Relaxed structures: amorphous SiO2/HfO2 with an oxide layer of 50% Po and 50% Y

Each slab has the added oxide between SiO2 below and HfO2 above. Learned potentials melted, quenched and relaxed it. DFT then relaxed only its middle, for up to 12 steps.

A slab (Hf24O110Po4Si24Y4), relaxed in r2SCAN:
166
Lattice="10.5 0 0 0 10.5 0 0 0 29" pbc="T T F"
O 1.272 0.677 5.149
O 3.287 2.171 5.116
O 3.533 9.895 5.06
O 3.229 7.18 5.41
O 9.991 2.781 5.503
O 2.45 4.68 5.627
Si 2.821 0.724 5.663
O 5.011 3.895 5.804
O 9.232 0.253 5.852
Si 0.002 1.269 5.91
O 7.404 2.807 5.959
Si 3.462 3.5 6.023
Si 3.416 8.642 6.091
Si 2.376 6.126 6.321
Si 8.826 3.444 6.431
O 8.62 5.064 6.53
O 0.836 6.633 6.483
Si 6.089 3.212 6.807
O 1.993 8.897 6.886
O 4.726 8.61 7.024
O 7.237 9.408 6.978
O 6.768 6.92 7.223
Si 8.752 9.887 7.152
O 3.221 0.674 7.269
O 9.786 8.64 7.324
Si 0.744 7.982 7.413
O 0.48 1.343 7.47
O 5.498 1.942 7.629
O 3.233 3.182 7.622
Si 7.53 5.58 7.645
Si 6.188 8.374 7.642
O 3.021 6.167 7.836
O 6.457 4.384 7.858
O 9.069 2.975 7.973
Si 3.953 1.817 8.171
O 8.807 0.345 8.471
Si 9.789 1.639 8.53
O 1.219 7.642 8.961
O 8.194 5.847 9.071
Si 2.562 6.683 9.304
O 6.094 8.567 9.261
O 3.984 1.712 9.783
O 3.892 7.346 9.896
O 10.381 1.862 9.974
O 1.989 5.53 10.262
Si 5.291 7.881 10.544
Si 7.751 5.865 10.619
O 6.302 6.586 10.923
O 7.444 4.359 11.189
Si 4.385 2.251 11.282
O 9.071 6.494 11.275
Po 0.044 8.534 11.375
Si 10.106 1.495 11.523
O 4.042 3.853 11.465
O 5.993 2.169 11.573
O 10.042 10.441 11.839
O 8.653 2.098 11.886
O 1.912 8.336 11.916
O 4.971 8.656 11.885
Si 7.335 2.985 12.036
O 0.899 2.141 12.223
Po 2.353 4.765 12.176
O 3.486 1.434 12.351
O 3.533 6.142 12.912
O 9.973 8.092 13.248
Si 2.13 1.74 13.263
Y 5.733 5.54 13.436
Po 9.632 6.041 13.398
O 7.201 3.444 13.591
O 7.749 6.31 13.647
Y 3.442 8.354 13.566
O 2.275 3.221 13.93
O 1.793 0.393 14.055
O 9.636 3.832 14.369
O 5.227 7.216 14.62
O 9.115 0.213 14.793
O 5.107 4.161 14.851
Si 8.144 3.676 14.992
Po 7.175 0.437 15.159
O 1.867 8.389 15.171
O 0.242 6.153 15.275
O 7.112 8.87 15.508
Hf 0.464 10.447 15.617
Y 0.871 3.86 15.835
O 7.969 2.315 15.855
O 7.828 4.944 15.9
Si 5.769 7.975 15.95
Si 4.091 3.892 16.022
O 2.837 4.978 16.015
Si 0.785 7.51 16.005
O 3.646 2.346 16.145
O 0.925 1.783 16.239
O 10.146 8.628 16.258
O 4.502 8.937 16.25
O 6.969 0.399 17.194
O 6.477 7.171 17.216
O 1.479 7.03 17.424
O 1.624 10.252 17.378
O 4.565 4.214 17.585
Y 8.266 8.839 17.64
O 9.546 0.265 17.712
Hf 2.569 1.628 17.69
O 9.64 3.689 17.667
O 1.839 3.618 17.926
Hf 8.109 5.256 17.92
O 9.267 6.911 17.888
Hf 3.105 8.892 17.925
O 4.016 0.203 17.98
O 7.041 3.533 18.003
O 4.01 7.08 17.981
Hf 8.232 1.923 18.08
Hf 2.888 5.422 18.148
O 6.619 8.952 19.196
Hf 5.486 0.163 19.335
Hf 5.535 3.617 19.329
Hf 0.164 7.088 19.33
Hf 5.549 7.198 19.278
Hf 0.294 10.437 19.298
O 1.365 1.654 19.366
Hf 0.322 3.593 19.361
O 6.692 5.563 19.375
O 1.464 8.743 19.363
O 6.755 1.672 19.498
O 1.399 5.465 19.539
O 4.176 2.058 19.655
O 9.419 8.862 19.732
O 9.396 1.975 19.764
O 9.384 5.234 19.77
O 4.15 5.278 19.799
O 4.14 8.889 19.751
O 0.042 0.116 21.424
O 5.29 0.126 21.41
O 0.044 3.618 21.426
O 5.291 3.623 21.41
O 0.043 7.12 21.427
O 5.292 7.125 21.406
O 2.763 0.12 21.605
O 8.015 0.13 21.616
O 2.766 3.623 21.608
O 8.017 3.626 21.615
O 2.763 7.123 21.604
O 8.019 7.128 21.615
Hf 3.883 1.873 21.891
Hf 9.134 1.876 21.91
Hf 3.882 5.375 21.89
Hf 9.134 5.376 21.911
Hf 3.882 8.873 21.888
Hf 9.133 8.879 21.909
Hf 1.301 0.119 23.004
Hf 6.542 0.128 22.998
Hf 1.303 3.62 23.005
Hf 6.544 3.627 22.998
Hf 1.302 7.121 23.005
Hf 6.544 7.128 22.995
O 0.011 1.87 23.379
O 2.453 1.869 23.423
O 5.252 1.88 23.366
O 7.694 1.879 23.433
O 0.006 5.368 23.384
O 2.449 5.374 23.423
O 5.251 5.38 23.365
O 7.691 5.378 23.428
O 0.007 8.876 23.383
O 2.45 8.868 23.423
O 5.251 8.877 23.362
O 7.691 8.879 23.429

A slab (Hf24O110Po4Si24Y4), relaxed in r2SCAN:
166
Lattice="10.5 0 0 0 10.5 0 0 0 29" pbc="T T F"
O 6.418 1.572 5.14
O 4.098 6.416 5.141
O 6.151 4.342 5.166
O 1.29 6.825 5.185
O 8.534 3.008 5.313
O 9.166 7.465 5.285
O 7.341 9.453 5.447
O 0.769 2.7 5.712
Si 6.956 3.012 5.709
O 6.619 6.899 5.717
O 4.811 10.078 5.705
O 10.021 4.987 5.775
Si 5.498 5.743 5.773
Si 6.309 0.128 5.899
Si 10.364 6.546 5.915
Si 2.75 7.057 5.88
Si 7.791 7.989 6
Si 9.867 3.431 6.12
O 2.774 8.665 6.111
O 2.642 0.963 6.17
Si 3.431 10.082 6.534
Si 2.055 2.389 6.668
O 3.116 3.634 6.689
O 6.863 2.955 7.343
O 5.06 5.32 7.28
O 2.64 6.227 7.274
O 6.517 0.387 7.484
O 10.346 6.828 7.526
Si 3.524 4.917 7.633
O 8.091 8.083 7.608
O 9.66 3.035 7.695
O 3.594 10.123 8.14
O 1.585 2.335 8.226
Si 6.589 1.735 8.37
Si 9.029 7.041 8.447
O 8.13 5.674 8.621
Si 0.231 2.914 8.914
O 3.587 4.632 9.203
O 5.198 1.477 9.278
Si 4.332 0.046 9.519
O 7.752 1.545 9.45
O 0.431 4.359 9.638
O 9.561 7.817 9.758
O 10.17 1.952 10.084
Si 7.482 5.62 10.146
O 5.216 9.33 10.126
O 6.139 4.681 10.219
Si 4.577 5.273 10.322
O 4.573 6.874 10.385
O 3.129 0.382 10.548
O 7.04 7.102 10.592
Si 8.751 1.544 10.71
O 8.757 5.128 11.047
O 1.179 9.008 10.957
Si 10.396 4.902 11.077
Si 10.491 7.923 11.063
Si 5.786 8.086 11.098
O 0.553 6.407 11.337
O 8.913 0.187 11.545
O 3.904 4.591 11.635
Si 2.074 10.267 11.636
O 8.035 2.605 11.762
O 6.909 9.166 11.909
O 1.223 0.934 12.27
O 0.282 3.964 12.32
Po 6.187 2.131 12.419
O 9.548 8.316 12.364
Si 8.345 9.473 12.48
O 5.129 7.763 12.613
O 2.958 9.513 12.778
Po 3.179 7.478 12.894
Si 4.123 4.243 13.19
O 5.757 3.897 13.339
O 3.428 2.854 13.645
Y 1.232 2.408 13.781
O 6.989 1.446 14.05
O 3.569 5.462 14.048
O 8.441 9.708 14.106
Po 9.911 5.401 14.163
O 0.942 7.092 14.564
O 3.415 7.792 14.838
Hf 10.123 8.555 14.928
O 8.658 4.022 14.975
O 1.005 4.465 15.013
O 0.621 10.294 15.023
O 8.698 6.974 15.055
O 4.992 0.331 15.537
Po 6.992 0.172 15.739
O 2.05 1.748 15.774
O 6.406 8.676 15.846
Y 4.099 2.547 15.964
Hf 2.494 5.942 15.992
Si 1.362 0.392 16.348
Hf 4.258 8.927 16.265
Hf 7.66 4.13 16.685
O 3.727 4.58 16.703
O 6.429 5.853 16.656
O 6.215 2.643 16.781
O 9.853 8.418 16.819
Hf 7.811 7.395 16.934
O 2.505 9.828 16.893
O 3.598 7.229 17.251
O 0.239 0.715 17.48
O 8.761 2.761 17.625
O 8.82 5.665 17.609
O 1.254 5.756 17.565
O 4.072 1.806 17.958
O 4.977 9.266 18.112
O 7.902 9.131 18.152
Y 4.92 5.815 18.393
Hf 10.068 2.182 18.902
Hf 5.816 2.371 18.858
O 6.744 4.234 18.873
Y 10.289 9.283 18.865
O 1.375 3.068 18.993
O 6.851 7.058 19.016
O 6.796 0.743 19.248
Hf 3.159 9.059 19.348
Hf 0.832 5.898 19.401
O 1.58 7.759 19.395
O 1.815 0.106 19.464
Hf 2.823 1.865 19.509
Hf 8.119 5.561 19.503
Hf 6.422 9.317 19.475
O 4.363 3.552 19.848
O 9.671 7.049 19.817
O 9.613 0.526 19.928
O 9.707 4.182 19.877
O 4.341 0.259 20.023
O 4.424 7.538 19.961
O 2.985 2.129 21.545
O 8.235 2.129 21.548
O 2.985 5.631 21.545
O 8.235 5.63 21.547
O 2.986 9.129 21.545
O 8.235 9.127 21.547
O 0.262 2.126 21.747
O 5.514 2.128 21.743
O 0.263 5.626 21.745
O 5.514 5.627 21.742
O 0.264 9.126 21.744
O 5.513 9.128 21.741
Hf 4.402 0.379 22.029
Hf 9.652 0.374 22.032
Hf 4.402 3.879 22.028
Hf 9.651 3.875 22.033
Hf 4.401 7.378 22.027
Hf 9.651 7.375 22.032
Hf 1.738 2.125 23.132
Hf 6.987 2.127 23.133
Hf 1.739 5.625 23.132
Hf 6.988 5.627 23.133
Hf 1.74 9.124 23.131
Hf 6.987 9.127 23.131
O 3.035 0.377 23.502
O 8.284 0.376 23.505
O 3.034 3.877 23.5
O 8.283 3.879 23.506
O 3.035 7.378 23.503
O 8.284 7.378 23.507
O 0.593 0.374 23.558
O 5.842 0.378 23.554
O 0.593 3.876 23.56
O 5.842 3.879 23.556
O 0.595 7.375 23.557
O 5.843 7.378 23.554

A slab (Hf24O110Po4Si24Y4), relaxed in r2SCAN:
166
Lattice="10.5 0 0 0 10.5 0 0 0 29" pbc="T T F"
O 2.559 4.74 5.045
O 5.259 4.156 5.115
O 4.433 6.752 5.059
O 10.474 4.151 5.382
Si 4.066 5.213 5.493
O 2.59 8.597 5.492
O 5.955 1.586 5.6
O 5.133 9.379 5.555
O 7.864 3.404 5.793
O 10.284 9.016 5.77
Si 4.122 8.143 5.898
Si 6.244 3.152 5.979
Si 1.242 4.993 5.997
O 0.971 6.608 6.028
O 7.634 10.082 6.056
Si 6.064 0.06 6.213
Si 1.165 8.214 6.199
Si 9.262 3.897 6.457
Si 8.955 9.348 6.696
O 3.843 5.244 7.092
O 9.126 5.378 7.099
O 8.441 7.936 7.269
O 5.896 3.523 7.525
O 1.379 4.453 7.548
O 4.256 7.725 7.496
O 5.434 0.229 7.713
O 9.848 2.943 7.672
O 1.408 8.662 7.732
O 6.817 6.023 7.873
Si 8.358 6.497 7.949
O 9.446 10.3 7.909
Si 3.867 6.323 8.286
Si 0.545 3.571 8.646
Si 6.134 4.733 8.586
O 2.533 6.729 9.092
Si 5.811 0.596 9.241
Si 1.807 8.181 9.205
O 7.403 0.663 9.326
O 4.817 5.448 9.258
Si 8.858 0.02 9.393
O 1.926 2.991 9.417
O 8.951 6.574 9.432
O 5.317 2.032 9.795
O 7.066 4.336 9.866
O 2.647 9.398 9.866
O 9.857 1.031 10.111
O 10.166 3.661 10.074
O 0.555 7.957 10.182
O 8.704 9.116 10.173
O 5.197 9.981 10.24
Si 9.472 7.724 10.438
Si 3.868 9.349 10.918
Si 2.223 3.005 11.027
Si 10.03 2.326 11.057
O 4.12 7.78 11.166
Si 5.106 2.384 11.373
Si 6.662 4.833 11.386
O 6.267 6.391 11.376
O 3.496 2.134 11.543
O 1.049 2.04 11.676
O 5.306 3.957 11.695
O 2.274 4.418 11.807
O 9.319 7.231 11.944
O 9.102 2.288 12.324
Si 5.15 7.162 12.252
O 5.984 1.554 12.408
O 3.579 10.036 12.356
O 7.716 4.641 12.564
O 5.914 8.319 13.106
Po 0.445 7.34 13.223
Y 1.871 0.561 13.347
O 4.403 6.324 13.401
O 0.534 9.365 13.361
Y 5.464 10.393 13.656
Po 3.039 4.479 13.809
Po 8.034 3.153 14.024
O 2.155 2.508 14.313
O 1.5 5.529 14.379
O 9.533 7.233 14.569
O 3.897 0.356 15.164
O 8.959 4.501 15.167
Y 6.016 7.221 15.153
O 8.779 1.465 15.542
O 6.31 9.572 15.489
O 0.994 0.496 15.614
O 6.479 2.643 15.605
O 5.646 5.16 15.563
Po 9.624 10.164 15.721
O 3.948 3.248 16.13
Hf 2.619 1.75 16.221
Si 5.477 3.75 16.277
Hf 9.544 6.107 16.305
O 4.378 7.956 16.489
O 7.822 7.148 16.576
O 0.651 7.255 16.657
Hf 4.888 9.945 16.805
Y 7.678 2.193 17.648
O 1.675 2.848 17.578
O 8.949 10.067 17.596
O 3.132 0.37 17.721
O 9.924 4.357 17.723
O 6.004 3.667 17.816
O 6.085 0.706 17.907
O 2.602 5.905 18.208
Si 0.3 3.085 18.31
O 6.024 6.189 18.349
O 9.8 1.825 18.373
Hf 4.229 7.13 18.358
O 9.464 6.726 18.472
Hf 1.056 7.42 18.563
Hf 7.558 7.551 18.604
O 5.644 8.745 18.609
O 2.888 8.431 19.098
O 0.553 9.245 19.157
O 7.883 3.798 19.518
Hf 9.584 0.069 19.579
Hf 2.493 10.36 19.622
Hf 6.002 4.634 19.674
Hf 9.426 5.068 19.746
O 4.247 3.617 19.81
O 0.686 3.718 19.778
Hf 2.633 4.671 19.828
O 7.957 9.115 19.773
Hf 6.211 10.369 19.75
O 7.78 1.11 20.12
O 4.313 0.574 20.216
O 0.893 0.963 20.235
O 4.262 6.15 20.227
O 0.824 6.228 20.212
O 7.734 6.262 20.232
O 2.553 5.023 21.852
O 6.054 5.024 21.852
O 9.555 5.023 21.851
O 2.554 10.272 21.854
O 6.053 10.273 21.853
O 9.556 10.273 21.854
O 2.554 2.298 22.046
O 6.054 2.299 22.048
O 9.552 2.299 22.045
O 2.553 7.55 22.044
O 6.054 7.55 22.047
O 9.553 7.549 22.045
Hf 0.802 1.183 22.335
Hf 4.303 1.183 22.336
Hf 7.803 1.184 22.337
Hf 0.803 6.434 22.334
Hf 4.303 6.435 22.334
Hf 7.803 6.435 22.335
Hf 2.554 3.769 23.435
Hf 6.054 3.77 23.435
Hf 9.554 3.77 23.435
Hf 2.554 9.019 23.436
Hf 6.055 9.02 23.437
Hf 9.555 9.019 23.437
O 0.803 5.064 23.808
O 4.303 5.064 23.808
O 7.805 5.063 23.808
O 0.804 10.314 23.811
O 4.304 10.313 23.812
O 7.803 10.312 23.811
O 0.803 2.622 23.858
O 4.304 2.623 23.861
O 7.803 2.622 23.864
O 0.804 7.871 23.86
O 4.303 7.872 23.86
O 7.804 7.871 23.862

A slab (Hf24O110Po4Si24Y4), relaxed in r2SCAN:
166
Lattice="10.5 0 0 0 10.5 0 0 0 29" pbc="T T F"
O 8.712 0.802 5.098
O 0.924 1.578 5.212
O 3.571 0.845 5.264
O 9.361 3.34 5.34
O 3.072 6.178 5.253
O 2.744 3.464 5.353
O 8.337 8.736 5.539
O 6.132 10.405 5.496
Si 9.87 1.815 5.677
O 0.664 5.128 5.661
O 8.807 6.131 5.749
O 4.128 8.732 5.723
Si 2.43 1.911 5.781
Si 7.721 10.218 5.841
Si 2.249 4.91 5.902
Si 4.583 10.281 6.022
Si 9.651 4.77 6.083
Si 3.612 7.319 6.309
Si 8.448 7.494 6.579
O 4.711 6.505 7.188
O 9.931 1.533 7.281
O 7.008 7.413 7.273
O 2.352 7.602 7.319
O 2.51 1.845 7.409
O 2.392 4.998 7.527
O 7.852 10.403 7.454
O 4.439 0.126 7.625
O 9.295 4.494 7.656
O 7.606 2.42 7.95
O 9.434 7.773 7.857
O 6.715 4.896 8.038
Si 6.062 6.389 8.048
Si 8.604 1.15 8.134
Si 3.667 1.329 8.427
Si 7.96 3.932 8.408
Si 2.115 6.365 8.358
O 4.771 2.489 8.803
O 0.676 6.449 9.073
Si 10.242 7.761 9.239
O 0.704 9.079 9.377
O 2.859 0.427 9.559
O 3.136 6.432 9.635
O 6 6.916 9.563
O 8.654 0.863 9.721
O 8.436 4.082 9.94
Si 1.848 9.865 10.267
Si 5.109 2.977 10.372
O 5.529 4.55 10.529
O 0.653 3.722 10.63
O 9.3 7.531 10.554
O 6.473 2.144 10.731
Si 5.824 6.076 10.921
Si 7.904 1.497 11.032
Si 9.628 3.814 11.008
O 2.688 8.666 11.024
Si 3.083 7.077 11.139
O 0.938 0.345 11.217
O 3.815 2.817 11.268
O 9.113 2.408 11.672
O 4.62 6.812 11.734
O 7.221 6.118 11.794
Si 8.339 7.382 11.86
O 7.311 8.601 11.914
Y 2.176 3.874 12.095
O 9.465 4.893 12.215
O 2.189 6.213 12.162
O 7.81 0.493 12.253
Po 0.168 0.657 13.003
Si 7.072 9.771 13.025
O 9.108 7.203 13.284
O 5.531 9.981 13.318
O 1.595 1.977 13.396
O 1.055 9.371 13.509
O 6.848 3.378 13.617
Po 8.261 4.833 13.865
O 9.551 3.331 14.345
O 4.311 3.402 14.321
O 1.676 4.354 14.323
Po 0.703 7.563 14.306
O 7.974 9.551 14.335
Po 3.977 6.075 14.671
Si 5.826 3.28 14.918
O 2.744 7.71 15.003
Y 4.483 9.484 15.032
O 5.406 7.347 15.101
O 3.159 0.593 15.171
Si 0.349 3.916 15.151
Hf 2.788 2.41 15.308
O 5.872 1.946 15.82
O 6.258 4.605 15.822
O 10.268 5.225 15.914
O 10.382 8.371 15.932
O 0.828 2.653 16.057
Y 7.972 8.553 16.162
O 3.714 5.088 16.43
O 6.12 9.761 16.741
O 3.337 2.396 17.297
Hf 5.184 1.407 17.63
Hf 5.397 5.341 17.617
O 6.62 7.08 17.615
O 8.965 9.932 17.637
O 9.145 7.029 17.767
O 3.981 10.209 17.833
O 8.92 3.526 17.905
O 4.111 7.081 17.875
O 1.109 10.396 17.871
Hf 10.295 5.22 18.006
Y 0.171 1.897 18.103
O 1.196 6.719 18.149
Hf 0.166 8.612 18.111
Hf 5.314 8.632 18.23
O 5.479 3.395 18.341
O 1.259 3.969 18.498
O 6.84 1.34 18.84
Hf 3.061 3.225 19.198
Hf 7.582 3.279 19.309
O 6.823 5.197 19.293
Hf 7.92 6.911 19.349
Hf 2.601 10.449 19.341
Hf 2.78 6.991 19.365
Hf 8.116 10.36 19.377
O 6.824 8.768 19.545
O 1.68 1.723 19.624
O 1.593 8.671 19.609
O 4.183 1.526 19.744
O 3.799 5.145 19.66
O 9.193 1.61 19.807
O 9.371 5.345 19.817
O 9.407 8.646 19.822
O 4.069 8.639 19.877
O 2.898 3.382 21.453
O 8.153 3.4 21.452
O 2.904 6.871 21.458
O 8.156 6.9 21.451
O 2.897 10.394 21.462
O 8.15 10.389 21.46
O 5.427 3.391 21.64
O 5.429 6.888 21.642
O 0.175 3.393 21.654
O 0.183 6.894 21.651
O 0.176 10.391 21.666
O 5.422 10.392 21.656
Hf 4.306 1.643 21.942
Hf 9.563 1.643 21.945
Hf 4.307 5.138 21.936
Hf 9.563 5.146 21.938
Hf 4.314 8.637 21.94
Hf 9.563 8.641 21.949
Hf 1.647 3.389 23.041
Hf 6.891 3.395 23.032
Hf 1.646 6.885 23.043
Hf 6.897 6.891 23.033
Hf 1.648 10.389 23.05
Hf 6.894 10.393 23.041
O 2.937 1.642 23.418
O 8.183 1.649 23.407
O 2.937 5.129 23.413
O 8.184 5.15 23.403
O 2.938 8.633 23.407
O 8.186 8.642 23.416
O 0.496 1.644 23.475
O 5.744 1.648 23.465
O 0.493 5.144 23.47
O 5.742 5.142 23.462
O 0.498 8.635 23.48
O 5.747 8.639 23.464

A slab (Hf24O110Po4Si24Y4), relaxed in r2SCAN:
166
Lattice="10.5 0 0 0 10.5 0 0 0 30" pbc="T T F"
O 4.519 5.859 5.468
O 6.736 7.377 5.607
O 4.384 8.617 5.57
O 4.951 3.143 5.803
O 8.844 5.83 5.945
O 5.227 0.574 6.005
Si 5.155 7.275 5.991
O 8.979 3.137 6.144
O 2.621 10.382 6.257
O 0.638 4.596 6.402
Si 4.517 4.554 6.459
Si 8.043 7.101 6.542
Si 4.161 9.939 6.476
O 9.036 8.365 6.604
O 8.569 0.456 6.651
O 1.422 2.11 6.712
Si 9.541 4.578 6.661
Si 5.426 1.963 6.82
Si 8.461 1.982 7.166
O 3.075 4.313 7.152
Si 1.598 0.597 7.293
Si 1.624 3.633 7.266
O 6.899 2.22 7.385
Si 9.264 9.726 7.44
O 0.322 10.137 7.485
O 5.689 4.797 7.566
O 5.017 7.252 7.618
O 7.51 6.721 8.04
O 4.37 9.854 8.116
O 4.508 1.939 8.174
O 9.303 4.631 8.294
Si 6.006 6.187 8.338
O 9.339 2.092 8.547
O 2.257 0.732 8.771
O 1.1 3.578 8.819
O 8.564 9.489 8.908
Si 3.866 0.668 8.957
Si 10.008 3.449 9.18
O 5.648 6.191 9.896
Po 3.527 4.162 10.34
O 4.296 0.796 10.493
Si 8.284 9.273 10.545
O 9.773 3.433 10.724
Po 2.588 8.283 10.82
O 7.513 0.187 10.936
O 2.935 5.998 10.902
O 7.114 8.103 10.88
O 5.244 3.766 11.187
Si 5.805 7.209 11.209
O 2.485 2.567 11.26
O 4.562 8.329 11.258
O 9.566 8.974 11.417
O 2.284 10.228 11.548
Si 3.126 1.109 11.65
O 0.111 5.721 11.555
O 8.008 4.921 11.917
Si 9.569 4.491 11.956
O 1.529 7.883 12.437
O 5.635 6.297 12.54
Po 6.591 0.347 12.739
Hf 6.423 4.203 12.817
Si 0.872 6.406 12.822
O 6.94 2.297 13.03
O 3.838 1.32 13.104
O 9.967 3.874 13.35
O 2.029 5.521 13.526
Y 10.005 9.166 13.642
O 0.39 0.649 13.69
O 4.4 3.909 13.7
O 7.959 10.001 13.803
O 10.302 6.78 13.962
Si 3.647 2.571 14.176
O 2.035 2.808 14.32
Y 4.009 6.081 14.295
O 3.66 8.19 14.526
Si 0.978 1.609 14.787
O 6.601 4.816 14.877
Y 0.388 4.719 15.069
O 1.09 8.957 15.339
O 4.362 2.156 15.583
Si 2.512 8.299 15.629
O 10.325 2.378 15.669
O 7.818 7.039 15.752
O 1.863 0.813 15.906
O 2.222 6.69 15.989
Si 7.577 5.47 16.062
O 9.275 9.277 16.21
O 8.984 4.673 16.29
O 7.154 2.379 16.518
O 4.021 5.045 16.528
Hf 5.556 3.558 16.686
Si 8.093 8.325 16.731
O 1.472 4.375 16.973
O 3.023 9.044 17.004
Hf 8.946 2.651 17.11
Si 2.551 5.518 17.107
O 6.707 9.097 17.052
Hf 0.499 10.159 17.055
Y 3.685 0.748 17.293
O 6.7 5.096 17.382
O 9.519 0.922 18.049
O 8.409 7.681 18.241
O 4.885 2.55 18.286
O 1.832 0.752 18.387
O 0.712 8.666 18.352
O 2.397 6.299 18.55
O 4.944 7.293 18.768
O 4.699 9.885 18.875
Hf 3.133 8.402 19.014
Hf 6.361 8.792 18.986
O 8.636 3.186 19.099
Hf 9.699 8.514 19.659
O 7.915 9.789 19.814
O 0.203 4.573 20.089
Po 8.722 4.966 20.127
Hf 8.79 1.117 20.174
O 6.39 4.468 20.242
Hf 5.116 2.791 20.264
O 3.704 4.487 20.298
Hf 5.19 6.072 20.342
Hf 1.642 0.761 20.383
Hf 1.95 5.485 20.42
O 2.522 9.521 20.415
O 10.334 10.175 20.442
O 6.763 7.31 20.698
O 3.371 1.905 20.806
O 6.884 1.892 20.78
O 3.322 7.059 20.794
O 10.447 7.087 20.761
O 10.459 2.038 20.874
O 1.654 5.923 22.442
O 5.147 5.918 22.446
O 8.646 5.919 22.443
O 1.657 0.667 22.467
O 5.15 0.664 22.468
O 8.644 0.664 22.469
O 1.656 8.45 22.64
O 5.159 8.448 22.643
O 8.654 8.448 22.641
O 1.654 3.193 22.652
O 5.149 3.191 22.662
O 8.65 3.19 22.657
Hf 10.402 2.079 22.949
Hf 3.406 7.33 22.922
Hf 6.904 7.33 22.924
Hf 10.405 7.333 22.92
Hf 3.401 2.075 22.954
Hf 6.899 2.077 22.955
Hf 1.653 4.671 24.031
Hf 5.15 4.671 24.038
Hf 8.651 4.671 24.033
Hf 1.657 9.909 24.044
Hf 5.157 9.909 24.047
Hf 8.655 9.909 24.046
O 3.403 0.703 24.428
O 6.899 0.705 24.43
O 10.404 0.704 24.419
O 3.399 5.963 24.399
O 6.899 5.963 24.401
O 10.401 5.963 24.392
O 3.398 3.521 24.474
O 6.902 3.523 24.473
O 10.404 3.523 24.467
O 3.408 8.759 24.458
O 6.908 8.76 24.463
O 10.406 8.761 24.458
